Relaxed structures: F-43m GaN(110) on P31c Si3N4(10-10)

3 cells of GaN(110) on 1 of Si3N4(10-10), with [1-1-2] along [0001]; the film is strained by +1.9% and −0.6% in the plane and −0.3% along its normal. The learned potential PET-MAD placed the film on the substrate, for up to three pairs of terminations. DFT then relaxed up to 6 Å on each side of the interface, with the rest of the substrate held and the rest of the film rigid, and the same atoms of each slab alone.

The strained slab of F-43m GaN(110) alone (36 Ga and 36 N atoms), relaxed in r2SCAN+rVV10:
72
Lattice="5.6136 0 0 0 7.7442 0 0 0 30.72" pbc="T T F"
N 2.507 0.668 6.654
N 0.636 3.25 6.654
N 4.378 5.831 6.654
Ga 2.298 2.484 6.876
Ga 0.427 5.065 6.876
Ga 4.169 7.646 6.876
Ga 1.535 0.016 8.195
N 5.311 0.666 8.233
Ga 5.277 2.597 8.195
N 3.439 3.248 8.233
Ga 3.406 5.178 8.195
N 1.568 5.829 8.233
Ga 4.347 0.021 9.84
N 2.488 0.657 9.82
Ga 2.476 2.603 9.839
N 0.617 3.239 9.82
Ga 0.605 5.184 9.839
N 4.359 5.82 9.82
Ga 1.546 0.026 11.397
N 5.302 0.662 11.404
Ga 5.289 2.607 11.397
N 3.43 3.243 11.404
Ga 3.417 5.189 11.397
N 1.559 5.825 11.404
Ga 4.351 0.025 12.981
N 2.491 0.661 12.981
Ga 2.48 2.606 12.981
N 0.62 3.242 12.981
Ga 0.609 5.188 12.981
N 4.362 5.824 12.981
Ga 1.544 0.025 14.566
N 5.298 0.661 14.566
Ga 5.287 2.606 14.566
N 3.426 3.242 14.566
Ga 3.415 5.188 14.566
N 1.555 5.824 14.566
Ga 4.351 0.025 16.151
N 2.491 0.661 16.15
Ga 2.48 2.606 16.151
N 0.62 3.242 16.15
Ga 0.609 5.188 16.151
N 4.362 5.824 16.15
Ga 1.544 0.025 17.735
N 5.298 0.661 17.735
Ga 5.287 2.606 17.735
N 3.426 3.242 17.735
Ga 3.415 5.188 17.735
N 1.555 5.824 17.735
Ga 4.351 0.025 19.32
N 2.491 0.661 19.32
Ga 2.48 2.606 19.32
N 0.62 3.242 19.32
Ga 0.609 5.188 19.32
N 4.362 5.824 19.32
Ga 1.535 0.02 20.879
N 5.29 0.655 20.906
Ga 5.278 2.601 20.879
N 3.418 3.236 20.906
Ga 3.407 5.182 20.879
N 1.547 5.818 20.906
Ga 4.336 0.016 22.528
N 2.498 0.666 22.488
Ga 2.465 2.598 22.528
N 0.627 3.247 22.488
Ga 0.594 5.179 22.528
N 4.369 5.829 22.488
Ga 5.099 2.484 23.838
Ga 3.228 5.065 23.838
Ga 1.356 7.647 23.838
N 5.312 0.67 24.065
N 3.441 3.252 24.065
N 1.57 5.833 24.065

The interface (36 Ga, 84 N and 36 Si atoms), relaxed in r2SCAN+rVV10:
156
Lattice="5.6136 0 0 0 7.7442 0 0 0 51.84" pbc="T T F"
N 0.843 6.242 6.665
N 1.518 1.291 6.848
N 2.784 3.973 7.246
Si 0.678 0.008 7.356
Si 1.839 5.329 7.548
Si 1.753 2.566 7.857
Si 4.159 3.574 8.515
N 0.137 2.799 8.752
N 5.445 0 8.898
N 3.015 2.407 9.055
N 1.544 5.553 9.221
N 4.273 5.07 9.419
Si 5.596 6.179 9.675
Si 5.58 1.431 9.943
Si 2.796 5.232 10.338
Si 2.785 2.238 10.704
N 1.443 1.181 10.917
N 4.348 1.651 11.204
N 2.494 3.848 11.308
N 0.181 6.541 11.363
N 2.994 6.516 11.457
Si 1.587 7.454 11.819
Si 4.447 6.429 12.404
Si 4.447 1.629 12.948
Si 2.806 4.094 12.976
N 4.337 4.9 13.221
N 1.644 0 13.526
N 4.45 0 13.526
N 0.218 2.452 13.547
N 3.025 2.452 13.505
N 1.53 4.9 13.831
Si 1.64 1.629 14.104
Si 5.612 4.094 14.075
Si 1.64 6.429 14.647
Si 4.447 7.431 15.225
N 0.218 6.5 15.639
N 3.025 6.536 15.66
N 1.53 1.687 15.837
N 5.298 3.872 15.761
N 4.337 1.158 16.142
Si 5.612 2.301 16.412
Si 5.612 5.221 16.796
Si 2.806 1.349 16.962
Si 2.806 6.173 17.346
N 1.53 5.03 17.616
N 4.337 5.559 17.922
N 2.491 0 17.997
N 3.025 2.628 18.12
N 0.218 2.664 18.099
Si 1.64 3.558 18.533
Si 4.447 2.557 19.111
Si 2.806 0.222 19.683
Si 4.447 5.501 19.654
N 4.337 1.028 19.927
N 1.644 3.872 20.233
N 4.45 3.872 20.233
N 3.025 6.324 20.212
N 0.218 6.324 20.253
N 1.53 1.028 20.538
Si 5.612 0.222 20.782
Si 1.64 5.501 20.811
Si 1.643 2.558 21.372
Si 4.439 3.549 21.952
N 0.225 2.632 22.373
N 3.013 2.656 22.421
N 5.297 0.026 22.465
N 1.506 5.547 22.511
N 4.309 5.047 22.849
Si 5.611 6.188 23.064
Si 0.015 1.351 23.545
Si 2.751 5.224 23.644
Si 2.789 2.312 24.146
N 1.517 1.153 24.446
N 4.383 1.749 24.68
N 2.375 3.913 24.703
N 0.26 6.583 24.718
N 2.965 6.481 24.816
Si 1.603 7.4 25.363
Si 4.493 6.32 25.625
N 4.645 4.673 26.088
Si 3.025 4.026 26.296
Si 4.284 1.483 26.407
N 2.841 2.356 26.686
N 4.337 7.569 26.75
N 1.45 7.492 27.329
Ga 1.481 1.644 27.761
N 5.246 2.221 27.755
Ga 5.066 4.164 27.817
N 2.894 4.843 27.875
Ga 3.115 6.768 27.94
Ga 0.304 6.826 29.161
Ga 4.124 1.633 29.376
Ga 2.114 4.164 29.434
N 0.278 4.883 29.358
N 2.256 2.234 29.457
N 4.087 7.44 29.471
N 1.247 7.411 30.845
Ga 1.262 1.61 30.965
N 5.034 2.293 30.954
Ga 4.95 4.238 30.956
N 3.096 4.848 30.974
Ga 3.111 6.79 30.988
Ga 4.053 1.64 32.523
N 2.193 2.26 32.545
Ga 2.16 4.204 32.543
N 0.308 4.858 32.522
Ga 0.305 6.8 32.486
N 4.063 7.441 32.546
Ga 1.236 1.633 34.104
N 4.989 2.269 34.104
Ga 4.978 4.215 34.104
N 3.118 4.851 34.104
Ga 3.107 6.796 34.104
N 1.247 7.432 34.104
Ga 4.042 1.633 35.689
N 2.182 2.269 35.689
Ga 2.171 4.215 35.689
N 0.311 4.851 35.689
Ga 0.3 6.796 35.689
N 4.053 7.432 35.689
Ga 1.236 1.633 37.274
N 4.989 2.269 37.274
Ga 4.978 4.215 37.274
N 3.118 4.851 37.274
Ga 3.107 6.796 37.274
N 1.247 7.432 37.274
Ga 4.042 1.633 38.859
N 2.182 2.269 38.859
Ga 2.171 4.215 38.859
N 0.311 4.851 38.859
Ga 0.3 6.796 38.859
N 4.053 7.432 38.859
Ga 1.236 1.633 40.444
N 4.989 2.269 40.444
Ga 4.978 4.215 40.444
N 3.118 4.851 40.444
Ga 3.107 6.796 40.444
N 1.247 7.432 40.444
Ga 4.034 1.628 42.002
N 2.174 2.264 42.03
Ga 2.163 4.21 42.002
N 0.303 4.845 42.03
Ga 0.291 6.791 42.002
N 4.045 7.426 42.03
N 4.996 2.275 43.611
N 3.125 4.856 43.611
N 1.254 7.437 43.611
Ga 1.221 1.625 43.651
Ga 4.963 4.206 43.651
Ga 3.092 6.788 43.651
Ga 3.855 1.511 44.961
Ga 1.984 4.092 44.961
Ga 0.112 6.674 44.961
N 2.197 2.279 45.189
N 0.326 4.86 45.189
N 4.068 7.442 45.189
